Relaxed structures from a DFT study of CH2N(CH2)CHC adsorbed on Ni-terminated δ-Ni2Si(100) (axes b < a < c)

They can include metastable forms and reference structures, such as a clean host or a free molecule. Learned potentials proposed many of the starting structures, and made any amorphous part.

A slab (C4H5NNi48Si24), relaxed in rev-vdW-DF2 with the first 32 atoms held:
82
Lattice="10.2355 0 0 -0.551 10.2207 0 0 0 22.5" pbc="T T F"
Ni 0.311 1.679 6
Ni 7.85 4.234 6
Ni 5.154 6.789 6
Ni 2.457 9.344 6
Ni 4.737 0.949 6.646
Ni 2.041 3.504 6.646
Ni 9.58 6.059 6.646
Ni 6.883 8.614 6.646
Si 9.008 0.055 6.872
Si 6.311 2.61 6.872
Si 3.615 5.165 6.872
Si 0.918 7.72 6.872
Si 2.542 1.332 7.232
Si -0.155 3.887 7.232
Si 7.384 6.443 7.232
Si 4.687 8.998 7.232
Ni 8.507 2.226 7.459
Ni 5.81 4.782 7.459
Ni 3.114 7.337 7.459
Ni 0.417 9.892 7.459
Ni 6.777 0.401 8.104
Ni 4.081 2.956 8.104
Ni 1.384 5.511 8.104
Ni 8.923 8.067 8.104
Ni 0.762 2.154 8.508
Ni 8.3 4.709 8.508
Ni 5.604 7.264 8.508
Ni 2.907 9.819 8.508
Ni 9.268 0.329 9.154
Ni 6.571 2.884 9.154
Ni 3.874 5.439 9.154
Ni 1.178 7.994 9.154
Si 7.137 8.889 9.338
Si 4.994 1.224 9.352
Si 2.299 3.776 9.352
Si 9.84 6.327 9.352
Si 8.729 2.458 9.779
Si 6.043 5.02 9.787
Si 3.343 7.576 9.786
Si 0.639 10.136 9.789
Ni 2.776 1.581 9.926
Ni 7.625 6.696 9.917
Ni 4.913 9.241 9.919
Ni 0.084 4.137 9.953
Ni 7.164 0.814 10.515
Ni 4.498 3.403 10.539
Ni 1.82 5.95 10.562
Ni 9.331 8.506 10.562
Ni 7.912 4.275 11.026
Ni 5.212 6.832 11.034
Ni 2.495 9.401 11.033
Ni 0.36 1.734 11.053
Ni 4.704 0.939 11.585
Ni 2.001 3.55 11.593
Ni 9.601 6.014 11.58
Ni 6.876 8.588 11.567
Si 0.861 7.69 12.107
Ni 8.414 2.129 12.158
Ni 5.817 4.76 12.213
Si 3.588 5.126 12.219
Si 7.41 6.439 12.24
Ni 3.115 7.339 12.203
Ni 0.398 9.888 12.225
Si 2.511 1.366 12.26
Si 6.219 2.537 12.316
Si 10.004 3.724 12.274
Si 4.682 8.991 12.251
Si 8.386 10.18 12.281
Ni 6.732 0.348 12.9
Ni 4.036 2.951 12.899
Ni 8.907 8.051 13.01
Ni 1.445 5.65 13.053
C -0.042 4.684 13.779
C 9.542 5.298 14.802
C 1.192 6.67 14.784
H 1.533 7.709 14.852
C 9.192 7.675 14.997
N -0.19 6.555 15.102
H 8.588 5.006 15.251
H 1.799 5.991 15.401
H 8.186 7.452 15.374
H 9.631 8.572 15.448

A slab (C4H5NNi48Si24), relaxed in rev-vdW-DF2 with the first 32 atoms held:
82
Lattice="10.2355 0 0 -0.551 10.2207 0 0 0 22.5" pbc="T T F"
Ni 0.311 1.679 6
Ni 7.85 4.234 6
Ni 5.154 6.789 6
Ni 2.457 9.344 6
Ni 4.737 0.949 6.646
Ni 2.041 3.504 6.646
Ni 9.58 6.059 6.646
Ni 6.883 8.614 6.646
Si 9.008 0.055 6.872
Si 6.311 2.61 6.872
Si 3.615 5.165 6.872
Si 0.918 7.72 6.872
Si 2.542 1.332 7.232
Si -0.155 3.887 7.232
Si 7.384 6.443 7.232
Si 4.687 8.998 7.232
Ni 8.507 2.226 7.459
Ni 5.81 4.782 7.459
Ni 3.114 7.337 7.459
Ni 0.417 9.892 7.459
Ni 6.777 0.401 8.104
Ni 4.081 2.956 8.104
Ni 1.384 5.511 8.104
Ni 8.923 8.067 8.104
Ni 0.762 2.154 8.508
Ni 8.3 4.709 8.508
Ni 5.604 7.264 8.508
Ni 2.907 9.819 8.508
Ni 9.268 0.329 9.154
Ni 6.571 2.884 9.154
Ni 3.874 5.439 9.154
Ni 1.178 7.994 9.154
Si 4.99 1.228 9.317
Si 2.286 3.784 9.339
Si 7.15 8.882 9.339
Si 9.839 6.326 9.351
Si 8.749 2.473 9.753
Si 6.038 5.023 9.788
Si 3.342 7.588 9.784
Si 0.662 10.129 9.783
Ni 2.775 1.586 9.917
Ni 0.067 4.134 9.949
Ni 7.614 6.682 9.946
Ni 4.941 9.271 9.898
Ni 4.439 3.427 10.546
Ni 1.802 5.966 10.538
Ni 9.367 8.484 10.525
Ni 7.243 0.891 10.6
Ni 0.296 1.696 11.045
Ni 5.186 6.865 11.023
Ni 7.855 4.167 11.077
Ni 2.554 9.415 11.056
Ni 4.78 0.986 11.54
Ni 1.991 3.458 11.559
Ni 9.522 6.003 11.579
Ni 6.85 8.609 11.577
Si 6.279 2.608 12.145
Si 8.447 10.155 12.087
Si 2.547 1.315 12.233
Ni 5.724 4.795 12.177
Si 3.494 5.09 12.244
Ni 3.09 7.325 12.232
Si 4.685 9.01 12.21
Ni 0.442 9.841 12.209
Si -0.181 3.851 12.293
Si 7.351 6.418 12.279
Si 0.844 7.617 12.264
Ni 8.577 2.136 12.483
Ni 1.327 5.461 12.892
Ni 8.887 8.016 12.88
Ni 3.992 2.914 12.985
Ni 6.761 0.363 13.085
C 7.359 2.052 13.838
C 5.611 0.447 14.757
H 4.086 10.167 14.751
C 6.614 2.553 14.872
C 4.225 2.488 14.96
N 5.466 1.825 15.123
H 3.39 1.895 15.349
H 6.72 3.539 15.334
H 4.26 3.503 15.381
H 5.774 10.164 15.428

A slab (C4H5NNi48Si24), relaxed in rev-vdW-DF2 with the first 32 atoms held:
82
Lattice="10.2355 0 0 -0.551 10.2207 0 0 0 22.5" pbc="T T F"
Ni 0.311 1.679 6
Ni 7.85 4.234 6
Ni 5.154 6.789 6
Ni 2.457 9.344 6
Ni 4.737 0.949 6.646
Ni 2.041 3.504 6.646
Ni 9.58 6.059 6.646
Ni 6.883 8.614 6.646
Si 9.008 0.055 6.872
Si 6.311 2.61 6.872
Si 3.615 5.165 6.872
Si 0.918 7.72 6.872
Si 2.542 1.332 7.232
Si -0.155 3.887 7.232
Si 7.384 6.443 7.232
Si 4.687 8.998 7.232
Ni 8.507 2.226 7.459
Ni 5.81 4.782 7.459
Ni 3.114 7.337 7.459
Ni 0.417 9.892 7.459
Ni 6.777 0.401 8.104
Ni 4.081 2.956 8.104
Ni 1.384 5.511 8.104
Ni 8.923 8.067 8.104
Ni 0.762 2.154 8.508
Ni 8.3 4.709 8.508
Ni 5.604 7.264 8.508
Ni 2.907 9.819 8.508
Ni 9.268 0.329 9.154
Ni 6.571 2.884 9.154
Ni 3.874 5.439 9.154
Ni 1.178 7.994 9.154
Si 2.305 3.778 9.35
Si 4.998 1.217 9.378
Si 9.828 6.33 9.364
Si 7.141 8.882 9.359
Si 8.725 2.487 9.786
Si 6.042 5.005 9.777
Si 3.348 7.569 9.775
Si 0.658 10.137 9.776
Ni 2.775 1.58 9.913
Ni 0.084 4.136 9.911
Ni 7.616 6.692 9.961
Ni 4.944 9.243 9.961
Ni 4.483 3.353 10.523
Ni 1.757 5.94 10.515
Ni 7.189 0.862 10.576
Ni 9.341 8.514 10.568
Ni 0.378 1.766 11.011
Ni 7.934 4.34 11.039
Ni 5.194 6.788 11.021
Ni 2.53 9.41 11.023
Ni 4.808 0.914 11.633
Ni 2.043 3.501 11.58
Ni 9.523 6.125 11.63
Ni 6.908 8.502 11.64
Si 9.067 0.119 11.931
Ni 5.793 4.674 12.14
Ni 8.52 2.29 12.222
Ni 3.039 7.26 12.152
Si 4.521 8.922 12.23
Ni 0.482 9.925 12.2
Si 2.602 1.347 12.253
Si -0.15 3.949 12.252
Si 3.585 5.096 12.296
Si 0.867 7.676 12.259
Si 6.284 2.497 12.426
Si 7.335 6.353 12.413
Ni 4.078 2.932 12.915
Ni 1.368 5.495 12.894
Ni 7.077 0.384 13.029
Ni 9.021 8.314 13.009
C 5.912 8.843 13.348
C 7.48 6.611 14.376
C 6.651 8.938 14.506
N 7.82 8.053 14.559
H 8.307 5.995 14.755
H 6.551 6.389 14.923
C 9.076 8.485 14.96
H 9.125 9.52 15.304
H 9.719 7.747 15.445
H 6.245 9.163 15.5

A slab (C4H5NNi48Si24), relaxed in rev-vdW-DF2 with the first 32 atoms held:
82
Lattice="10.2355 0 0 -0.551 10.2207 0 0 0 22.5" pbc="T T F"
Ni 0.311 1.679 6
Ni 7.85 4.234 6
Ni 5.154 6.789 6
Ni 2.457 9.344 6
Ni 4.737 0.949 6.646
Ni 2.041 3.504 6.646
Ni 9.58 6.059 6.646
Ni 6.883 8.614 6.646
Si 9.008 0.055 6.872
Si 6.311 2.61 6.872
Si 3.615 5.165 6.872
Si 0.918 7.72 6.872
Si 2.542 1.332 7.232
Si -0.155 3.887 7.232
Si 7.384 6.443 7.232
Si 4.687 8.998 7.232
Ni 8.507 2.226 7.459
Ni 5.81 4.782 7.459
Ni 3.114 7.337 7.459
Ni 0.417 9.892 7.459
Ni 6.777 0.401 8.104
Ni 4.081 2.956 8.104
Ni 1.384 5.511 8.104
Ni 8.923 8.067 8.104
Ni 0.762 2.154 8.508
Ni 8.3 4.709 8.508
Ni 5.604 7.264 8.508
Ni 2.907 9.819 8.508
Ni 9.268 0.329 9.154
Ni 6.571 2.884 9.154
Ni 3.874 5.439 9.154
Ni 1.178 7.994 9.154
Si 2.31 3.764 9.324
Si 9.825 6.327 9.285
Si 4.996 1.213 9.364
Si 7.13 8.895 9.351
Si 3.366 7.591 9.74
Si 8.737 2.485 9.779
Si 6.055 5.026 9.784
Si 0.652 10.155 9.772
Ni 0.104 4.154 9.893
Ni 7.623 6.705 9.92
Ni 2.781 1.576 9.95
Ni 4.926 9.24 9.969
Ni 7.182 0.865 10.533
Ni 4.534 3.373 10.525
Ni 1.9 5.955 10.623
Ni 9.338 8.568 10.564
Ni 0.341 1.717 11.024
Ni 7.946 4.323 11.045
Ni 2.46 9.318 11.032
Ni 5.129 6.799 11.051
Ni 9.612 6.091 11.511
Ni 4.673 0.885 11.601
Ni 2.015 3.504 11.56
Ni 6.864 8.548 11.597
Si 0.953 7.729 11.859
Si 3.62 5.069 12.104
Si 8.875 0.014 12.157
Ni 8.457 2.233 12.222
Si -0.173 3.872 12.197
Ni 5.846 4.726 12.209
Si 2.506 1.349 12.3
Si 6.213 2.497 12.288
Si 7.39 6.421 12.256
Si 4.654 8.935 12.299
Ni 0.321 9.999 12.403
Ni 3.109 7.231 12.556
Ni 6.721 0.339 12.887
Ni 4.04 2.935 12.883
Ni 1.332 5.39 13.033
Ni 8.891 8.042 13.001
C 0.45 8.54 13.536
C 2.718 7.008 14.513
C 0.385 7.724 14.632
N 1.322 6.593 14.65
H 2.841 8.014 14.935
C 0.957 5.292 14.961
H 3.38 6.27 14.982
H -0.096 5.161 15.218
H 1.694 4.684 15.493
H 0.031 7.992 15.632

A slab (C4H5NNi48Si24), relaxed in rev-vdW-DF2 with the first 32 atoms held:
82
Lattice="10.2355 0 0 -0.551 10.2207 0 0 0 22.5" pbc="T T F"
Ni 0.311 1.679 6
Ni 7.85 4.234 6
Ni 5.154 6.789 6
Ni 2.457 9.344 6
Ni 4.737 0.949 6.646
Ni 2.041 3.504 6.646
Ni 9.58 6.059 6.646
Ni 6.883 8.614 6.646
Si 9.008 0.055 6.872
Si 6.311 2.61 6.872
Si 3.615 5.165 6.872
Si 0.918 7.72 6.872
Si 2.542 1.332 7.232
Si -0.155 3.887 7.232
Si 7.384 6.443 7.232
Si 4.687 8.998 7.232
Ni 8.507 2.226 7.459
Ni 5.81 4.782 7.459
Ni 3.114 7.337 7.459
Ni 0.417 9.892 7.459
Ni 6.777 0.401 8.104
Ni 4.081 2.956 8.104
Ni 1.384 5.511 8.104
Ni 8.923 8.067 8.104
Ni 0.762 2.154 8.508
Ni 8.3 4.709 8.508
Ni 5.604 7.264 8.508
Ni 2.907 9.819 8.508
Ni 9.268 0.329 9.154
Ni 6.571 2.884 9.154
Ni 3.874 5.439 9.154
Ni 1.178 7.994 9.154
Si 4.987 1.224 9.267
Si 2.294 3.778 9.324
Si 7.159 8.886 9.344
Si 9.84 6.338 9.357
Si 8.733 2.448 9.805
Si 6.047 5.025 9.787
Si 3.339 7.577 9.787
Si 0.645 10.132 9.779
Ni 2.759 1.579 9.933
Ni 0.066 4.129 9.921
Ni 7.632 6.697 9.929
Ni 4.937 9.245 9.866
Ni 4.488 3.416 10.537
Ni 1.788 5.933 10.525
Ni 7.189 0.816 10.58
Ni 9.386 8.571 10.609
Ni 7.89 4.254 11.043
Ni 5.203 6.829 11.04
Ni 2.465 9.377 11.023
Ni 0.351 1.655 11.072
Ni 4.726 0.946 11.452
Ni 2.013 3.515 11.556
Ni 9.545 6.017 11.585
Ni 6.863 8.604 11.569
Si 4.652 8.98 12.148
Ni 8.475 2.173 12.242
Si 6.251 2.517 12.203
Ni 5.797 4.754 12.214
Ni 3.074 7.294 12.178
Si 2.556 1.432 12.254
Si -0.167 3.836 12.261
Si 3.556 5.1 12.274
Si 7.359 6.425 12.256
Si 0.829 7.628 12.278
Si 8.366 10.186 12.327
Ni 0.424 9.813 12.5
Ni 4.117 2.95 12.944
Ni 1.344 5.473 12.894
Ni 8.851 7.995 12.943
Ni 6.608 0.327 13.031
C 2.305 0.25 13.653
C 2.777 10.16 14.514
N 4.368 0.8 14.844
C 4.186 2.202 14.787
C 5.695 0.28 14.878
H 2.929 9.137 14.881
H 3.212 2.487 15.205
H 5.148 9.45 15.191
H 5.023 2.712 15.279
H 6.351 0.901 15.503
